Relaxed surfaces of ZrGe (Cmcm)

Miller indices refer to the conventional cell with roughly a = 3.9 Å, b = 10.2 Å, c = 3.9 Å. A slab's termination, or an adsorbate's site, needn't be the most stable one. Unless it was free, the lattice is the bulk crystal's, which may come from another functional.

A (010) slab (4 Ge and 4 Zr atoms), relaxed in r2SCAN:
8
Lattice="3.8259 0 0 0 3.867 0 0 0 23.3635" pbc="T T F"
Ge 0 0.967 7.504
Zr 1.913 2.9 7.968
Zr 0 0.967 10.289
Ge 1.913 2.9 10.72
Ge 1.913 0.967 12.643
Zr 0 2.9 13.075
Zr 1.913 0.967 15.396
Ge 0 2.9 15.86

A (010) slab with F added as an adsorbate (1 F, 16 Ge and 16 Zr atoms), relaxed in r2SCAN with the first 16 atoms held:
33
Lattice="0 7.734 0 -7.6518 -3.867 0 0 0 23.3635" pbc="T T F"
Ge -3.826 0.967 6.254
Ge 0 0.967 6.254
Ge -3.826 4.834 6.254
Ge 0 4.834 6.254
Zr -5.739 -0.967 6.718
Zr -1.913 -0.967 6.718
Zr -5.739 2.9 6.718
Zr -1.913 2.9 6.718
Zr -3.826 0.967 9.039
Zr 0 0.967 9.039
Zr -3.826 4.834 9.039
Zr 0 4.834 9.039
Ge -5.739 -0.967 9.47
Ge -1.913 -0.967 9.47
Ge -5.739 2.9 9.47
Ge -1.913 2.9 9.47
Ge -5.74 0.934 11.387
Ge -5.738 4.801 11.387
Ge -1.913 4.801 11.39
Ge -1.913 0.93 11.498
Zr -3.82 -1.009 11.82
Zr -3.819 2.873 11.819
Zr -0.007 2.873 11.819
Zr -0.005 6.725 11.82
Zr -5.721 0.918 14.137
Zr -5.757 4.785 14.137
Zr -1.913 4.784 14.129
Ge -7.624 -0.986 14.601
Ge -3.853 -1.045 14.601
Ge -7.625 2.822 14.601
Ge -3.853 2.881 14.601
Zr -1.913 0.918 14.732
F -1.913 0.916 16.628

A (010) slab (16 Ge and 16 Zr atoms), relaxed in r2SCAN with the first 16 atoms held:
32
Lattice="0 7.734 0 -7.6518 -3.867 0 0 0 23.3635" pbc="T T F"
Ge -3.826 0.967 6.254
Ge 0 0.967 6.254
Ge -3.826 4.834 6.254
Ge 0 4.834 6.254
Zr -5.739 -0.967 6.718
Zr -1.913 -0.967 6.718
Zr -5.739 2.9 6.718
Zr -1.913 2.9 6.718
Zr -3.826 0.967 9.039
Zr 0 0.967 9.039
Zr -3.826 4.834 9.039
Zr 0 4.834 9.039
Ge -5.739 -0.967 9.47
Ge -1.913 -0.967 9.47
Ge -5.739 2.9 9.47
Ge -1.913 2.9 9.47
Ge -5.739 0.953 11.39
Ge -1.913 0.953 11.39
Ge -5.739 4.82 11.39
Ge -1.913 4.819 11.391
Zr -3.826 -0.981 11.825
Zr -3.827 2.886 11.826
Zr 0.001 2.886 11.826
Zr 0 6.753 11.825
Zr -5.739 0.95 14.145
Zr -1.913 0.951 14.146
Zr -5.738 4.817 14.145
Zr -1.913 4.817 14.145
Ge -3.826 -0.982 14.605
Ge -3.826 2.883 14.606
Ge 0 2.883 14.606
Ge 0 6.752 14.605

A (111) slab (8 Ge and 8 Zr atoms), relaxed in r2SCAN:
16
Lattice="5.4211 0 0 -1.35 5.2696 0 0 0 23.7331" pbc="T T F"
Ge 0.171 5.076 7.373
Zr 1.302 2.484 7.814
Ge 3.939 3.166 8.005
Zr 4.105 0.394 8.287
Ge 0.119 2.155 10.188
Zr -0.034 4.901 10.227
Zr 2.733 2.8 10.788
Ge 3.873 0.278 10.997
Ge -1.152 4.585 12.736
Zr -0.012 2.064 12.945
Ge 2.602 2.709 13.545
Zr 1.405 5.232 13.506
Zr 4.037 4.469 15.446
Ge 4.204 1.698 15.728
Zr 1.419 2.38 15.919
Ge 1.2 5.057 16.36

A (111) slab with F added as an adsorbate (1 F, 16 Ge and 16 Zr atoms), relaxed in r2SCAN with the first 16 atoms held:
33
Lattice="4.0711 5.2696 0 -6.7711 5.2696 0 0 0 23.7331" pbc="T T F"
Ge -5.25 5.076 6.123
Ge 0.171 5.076 6.123
Zr 1.302 2.484 6.564
Zr -0.048 7.753 6.564
Ge -1.483 3.166 6.755
Ge -2.833 8.435 6.755
Zr -2.666 5.664 7.037
Zr 2.755 5.664 7.037
Ge 0.119 2.155 8.938
Ge -1.231 7.424 8.938
Zr -5.455 4.901 8.977
Zr -0.034 4.901 8.977
Zr -2.688 2.8 9.538
Zr -4.038 8.069 9.538
Ge -2.898 5.548 9.747
Ge 2.523 5.548 9.747
Ge -1.151 4.587 11.487
Ge -2.518 9.845 11.483
Zr 0 2.067 11.672
Zr -1.363 7.338 11.7
Zr -4.035 5.233 12.242
Zr 1.405 5.23 12.245
Ge -2.811 2.717 12.292
Ge -4.177 7.977 12.378
Zr -1.39 4.507 14.187
Zr -2.718 9.76 14.195
Ge -1.222 1.722 14.416
Ge -2.577 6.992 14.473
Zr 0.061 7.658 14.672
Zr 1.4 2.375 15.043
Ge -4.17 5.038 15.073
Ge 1.228 5.131 15.07
F 1.267 2.341 16.948

A (111) slab with F added as an adsorbate (1 F, 16 Ge and 16 Zr atoms), relaxed in r2SCAN with the first 16 atoms held:
33
Lattice="4.0711 5.2696 0 -6.7711 5.2696 0 0 0 23.7331" pbc="T T F"
Ge -5.25 5.076 6.123
Ge 0.171 5.076 6.123
Zr 1.302 2.484 6.564
Zr -0.048 7.753 6.564
Ge -1.483 3.166 6.755
Ge -2.833 8.435 6.755
Zr -2.666 5.664 7.037
Zr 2.755 5.664 7.037
Ge 0.119 2.155 8.938
Ge -1.231 7.424 8.938
Zr -5.455 4.901 8.977
Zr -0.034 4.901 8.977
Zr -2.688 2.8 9.538
Zr -4.038 8.069 9.538
Ge -2.898 5.548 9.747
Ge 2.523 5.548 9.747
Ge -1.186 4.569 11.539
Ge -2.497 9.842 11.473
Zr 0 2.07 11.649
Zr -1.365 7.316 11.735
Zr 1.388 5.223 12.216
Ge -2.84 2.704 12.337
Zr -4.018 5.235 12.264
Ge -4.176 7.982 12.258
Zr -2.779 9.692 14.17
Ge -1.176 1.613 14.253
Zr -1.408 4.442 14.355
Zr 1.371 2.48 14.616
Ge -2.557 6.987 14.585
Zr 0.135 7.759 14.788
Ge -4.441 5.278 14.998
Ge 1.185 5.128 15.109
F -2.467 3.536 16.019

A (111) slab (16 Ge and 16 Zr atoms), relaxed in r2SCAN with the first 16 atoms held:
32
Lattice="4.0711 5.2696 0 -6.7711 5.2696 0 0 0 23.7331" pbc="T T F"
Ge -5.25 5.076 6.123
Ge 0.171 5.076 6.123
Zr 1.302 2.484 6.564
Zr -0.048 7.753 6.564
Ge -1.483 3.166 6.755
Ge -2.833 8.435 6.755
Zr -2.666 5.664 7.037
Zr 2.755 5.664 7.037
Ge 0.119 2.155 8.938
Ge -1.231 7.424 8.938
Zr -5.455 4.901 8.977
Zr -0.034 4.901 8.977
Zr -2.688 2.8 9.538
Zr -4.038 8.069 9.538
Ge -2.898 5.548 9.747
Ge 2.523 5.548 9.747
Ge -1.152 4.58 11.487
Ge -2.502 9.849 11.487
Zr -0.01 2.059 11.695
Zr -1.36 7.329 11.697
Ge -2.816 2.707 12.297
Zr -4.017 5.229 12.257
Zr 1.404 5.229 12.258
Ge -4.167 7.976 12.296
Zr -1.387 4.47 14.199
Zr -2.737 9.74 14.199
Ge -1.222 1.699 14.483
Ge -2.571 6.97 14.485
Zr 1.413 2.384 14.669
Zr 0.064 7.654 14.671
Ge -4.223 5.064 15.106
Ge 1.197 5.062 15.107
